Relaxed structures: Si0.875Sn0.125/Si on Si0.71875Ge0.28125(001)

Each layer is strained to the substrate's lattice, and an alloy is one quasirandom cell.

Bulk Si0.875Sn0.125, strained in its (001) plane (28 Si and 4 Sn atoms), relaxed in r2SCAN+rVV10:
32
Lattice="7.7683 0 0 0 7.7683 0 0 0 11.2427" pbc="T T T"
Si 0.022 0.006 0.703
Si 0.041 3.892 0.724
Si 3.864 7.686 0.835
Si 3.85 3.972 0.856
Si 1.905 3.897 2.134
Si 5.867 3.919 2.111
Si 5.866 7.73 2.11
Si 1.904 7.751 2.138
Si 5.942 1.939 3.416
Si 1.827 1.957 3.393
Si 1.922 5.801 3.512
Si 5.848 5.823 3.541
Si 0.038 1.96 4.86
Sn 3.853 1.955 4.87
Si 0.022 5.805 4.882
Si 3.862 5.793 4.897
Si 0.133 7.759 6.162
Si 0.028 3.892 6.267
Si 3.735 7.652 6.299
Si 3.87 3.974 6.402
Sn 5.859 0.064 7.624
Si 5.872 3.837 7.631
Si 1.907 3.918 7.733
Si 1.889 7.725 7.725
Si 1.833 1.939 9.026
Si 5.954 2.068 9.119
Si 1.912 5.823 9.171
Sn 5.826 5.727 9.286
Si 0.031 1.968 10.55
Sn 3.871 1.96 10.552
Si 0.132 5.82 10.668
Si 3.733 5.816 10.686

A superlattice of the two layers (91 Si and 5 Sn atoms), relaxed in r2SCAN:
96
Lattice="7.7683 0 0 0 7.7683 0 0 0 33.0184" pbc="T T T"
Si 3.907 3.881 0.737
Si 7.752 3.915 0.698
Si 7.764 7.726 0.721
Si 3.896 7.762 0.759
Si 1.927 3.91 2.022
Si 5.849 3.897 2.108
Si 1.928 7.729 2.081
Si 5.849 7.741 2.113
Si 1.827 1.966 3.309
Si 5.949 1.936 3.423
Si 1.956 5.785 3.457
Si 5.82 5.818 3.515
Si 0.063 1.961 4.826
Sn 3.833 1.959 4.832
Si 0.032 5.797 4.82
Si 3.859 5.786 4.887
Si 0.146 7.75 6.12
Si 0.038 3.896 6.231
Si 3.731 7.657 6.273
Si 3.868 3.967 6.384
Sn 5.867 0.065 7.593
Si 5.878 3.838 7.605
Si 1.907 3.921 7.711
Si 1.888 7.722 7.701
Si 1.831 1.94 9.001
Si 5.957 2.071 9.099
Si 1.913 5.822 9.15
Sn 5.826 5.726 9.273
Si 0.038 1.975 10.532
Sn 3.866 1.968 10.535
Si 0.141 5.818 10.656
Si 3.724 5.813 10.676
Si 0.026 0.013 11.922
Si 0.057 3.892 11.965
Si 3.828 3.973 12.103
Si 3.855 7.69 12.06
Si 5.867 3.929 13.321
Si 5.867 7.733 13.316
Si 1.896 0 13.375
Si 1.897 3.895 13.43
Si 5.938 1.945 14.606
Si 1.824 1.934 14.699
Si 5.857 5.832 14.747
Si 1.908 5.843 14.778
Sn 3.906 1.94 16.123
Si 7.741 1.941 16.112
Si 3.889 5.835 16.106
Si 7.759 5.835 16.148
Si 7.753 0.006 17.495
Si 7.757 3.885 17.486
Si 3.889 4.011 17.576
Si 3.893 7.648 17.587
Si 1.92 3.906 18.871
Si 5.843 3.911 18.886
Si 5.843 7.745 18.896
Si 1.92 7.75 18.874
Si 1.944 1.945 20.207
Si 5.821 1.946 20.215
Si 1.909 5.827 20.249
Si 5.856 5.826 20.266
Si 0 1.944 21.567
Si 3.881 1.944 21.572
Si 0.002 5.826 21.628
Si 3.879 5.826 21.574
Si 0.001 0.013 22.944
Si 3.882 0.001 22.928
Si 0.001 3.872 22.945
Si 3.882 3.884 22.929
Si 1.945 0.004 24.289
Si 5.822 0.004 24.287
Si 1.945 3.879 24.289
Si 5.822 3.879 24.287
Si 1.945 1.942 25.641
Si 5.823 1.942 25.642
Si 1.942 5.825 25.636
Si 5.826 5.825 25.637
Si 0.002 1.941 26.991
Si 3.883 1.941 26.99
Si 0.002 5.823 26.991
Si 3.883 5.823 26.99
Si 3.882 0.002 28.337
Si 0.003 3.881 28.347
Si 3.883 3.878 28.342
Si 0.004 7.767 28.342
Si 1.947 0 29.698
Si 5.823 0.002 29.682
Si 1.947 3.877 29.701
Si 5.824 3.876 29.692
Si 5.829 1.933 31.048
Si 1.955 5.824 31.044
Si 5.816 5.829 31.022
Si 1.944 1.937 31.063
Si 3.894 1.932 32.411
Si 7.763 1.932 32.414
Si 3.898 5.827 32.406
Si 7.758 5.827 32.35
